Relaxed surfaces of ScTiNiSi2 (C2/m)

Miller indices refer to the conventional cell with roughly a = 9.5 Å, b = 3.9 Å, c = 9.2 Å, beta = 118.0°. A slab's termination, or an adsorbate's site, needn't be the most stable one. Unless it was free, the lattice is the bulk crystal's, which may come from another functional.

A (20-1) slab (6 Ni, 6 Sc, 12 Si and 6 Ti atoms), relaxed in r2SCAN:
30
Lattice="3.9163 0 0 1.9581 8.1094 0 0 0 27.3587" pbc="T T F"
Sc 1.958 5.421 7.507
Si 3.916 3.516 7.73
Ti 3.916 0.887 8.039
Si 3.916 7.243 8.22
Ni 1.958 2.751 8.517
Ni 3.916 5.291 9.387
Si 1.958 0.854 9.86
Si 1.958 4.54 10.193
Ti 1.958 7.262 10.229
Sc 3.916 2.546 10.533
Sc 3.916 5.387 12.106
Si 1.958 3.337 12.37
Ti 1.958 0.658 12.491
Si 1.958 7.025 12.904
Ni 3.916 2.752 13.309
Ni 1.958 5.018 14.05
Si 3.916 0.745 14.455
Ti 3.916 7.112 14.868
Si 3.916 4.433 14.989
Sc 1.958 2.384 15.253
Sc 1.958 5.224 16.826
Ti 3.916 0.508 17.13
Si 3.916 3.23 17.166
Si 3.916 6.916 17.499
Ni 1.958 2.479 17.971
Ni 3.916 5.02 18.841
Si 1.958 0.528 19.139
Ti 1.958 6.883 19.32
Si 1.958 4.254 19.629
Sc 3.916 2.349 19.852

A (001) slab (4 Ni, 4 Sc, 8 Si and 4 Ti atoms), relaxed in r2SCAN with the first 8 atoms held:
20
Lattice="3.9163 0 0 1.9581 4.689 0 0 0 29.4276" pbc="T T F"
Si 3.916 1.051 12.03
Ti 3.916 3.738 12.167
Ti 1.958 1.538 13.736
Si 1.958 4.225 13.873
Sc 3.916 3.532 15.554
Ni 3.916 0.799 15.799
Si 1.958 1.685 16.433
Si 1.958 3.884 17.575
Sc 1.958 3.424 7.518
Ni 1.958 0.542 8.092
Si 3.916 1.548 8.115
Si 3.916 3.555 9.521
Ni 1.958 4.553 10.023
Sc 1.958 1.789 10.385
Ni 1.958 0.102 18.168
Sc 3.916 2.044 18.46
Si 1.958 1.314 20.135
Ti 1.958 4.036 20.282
Ti 3.916 1.803 21.732
Si 3.916 4.593 22.035

A (10-1) slab (6 Ni, 6 Sc, 12 Si and 6 Ti atoms), relaxed in r2SCAN:
30
Lattice="3.9163 0 0 0 9.5132 0 0 0 25.6813" pbc="T T F"
Sc 0 1.53 7.409
Si 0 6.687 7.816
Si 1.958 3.362 7.929
Ni 0 4.431 7.994
Ti 1.958 8.338 8.44
Si 1.958 1.266 9.32
Ti 1.958 5.739 9.432
Ni 0 0.265 9.887
Si 0 7.425 10.057
Sc 0 3.175 10.175
Sc 1.958 8.505 11.502
Ni 1.958 1.896 11.671
Si 1.958 4.217 11.702
Si 0 0.905 12.193
Ti 0 5.923 12.255
Ti 0 3.28 13.426
Si 0 8.298 13.488
Si 1.958 4.986 13.979
Ni 1.958 7.307 14.01
Sc 1.958 0.698 14.179
Sc 0 6.029 15.506
Si 0 1.778 15.624
Ni 0 8.938 15.794
Ti 1.958 3.465 16.249
Si 1.958 7.937 16.362
Ti 1.958 0.865 17.242
Ni 0 4.772 17.688
Si 1.958 5.841 17.753
Si 0 2.516 17.865
Sc 0 7.673 18.272

A (31-3) slab (10 Ni, 10 Sc, 20 Si and 10 Ti atoms), relaxed in r2SCAN:
50
Lattice="7.5164 0 0 3.1082 8.9911 0 0 0 24.7827" pbc="T T F"
Si 8.38 3.48 7.484
Ti 9.99 7.851 7.786
Si 5.042 8.055 7.802
Ni 4.285 5.79 7.923
Sc 6.934 6.025 7.889
Sc 3.537 2.954 7.984
Si 5.617 1.099 8.165
Ni 6.299 3.256 8.203
Si 2.116 5.344 8.222
Ti 0.717 1.162 8.681
Si 5.316 4.65 9.619
Ti 6.815 8.924 9.633
Ni 8.819 6.755 9.869
Si 9.555 8.965 10.118
Sc 8 3.986 10.245
Sc 4.04 7.168 10.192
Si 2.474 2.174 10.342
Ni 3.194 4.391 10.306
Ti 5.215 2.206 10.716
Si 6.733 6.438 10.689
Si 2.245 5.726 11.845
Ti 0.627 0.989 11.891
Si 3.403 1.023 12.22
Ni 5.747 7.843 12.15
Sc 4.952 5.042 12.392
Sc 8.462 8.182 12.391
Si 6.903 3.209 12.563
Ni 7.667 5.38 12.632
Ti 2.163 3.244 12.892
Si 3.653 7.497 12.938
Ti 5.091 2.026 14.066
Si 6.681 6.786 14.094
Si 7.833 2.058 14.441
Sc 2.307 0.246 14.538
Ni 10.22 8.832 14.477
Sc 9.374 6.055 14.591
Si 3.859 4.259 14.665
Ni 4.596 6.468 14.913
Ti 6.599 4.3 15.149
Si 8.098 8.573 15.164
Ti 2.073 3.07 16.102
Ni 4.007 0.976 16.579
Si 4.689 3.133 16.618
Si 3.782 7.88 16.561
Sc 6.769 1.279 16.799
Sc 6.48 7.198 16.894
Ni 9.13 7.433 16.859
Si 8.372 5.168 16.981
Ti 3.425 5.373 16.996
Si 1.926 0.752 17.299
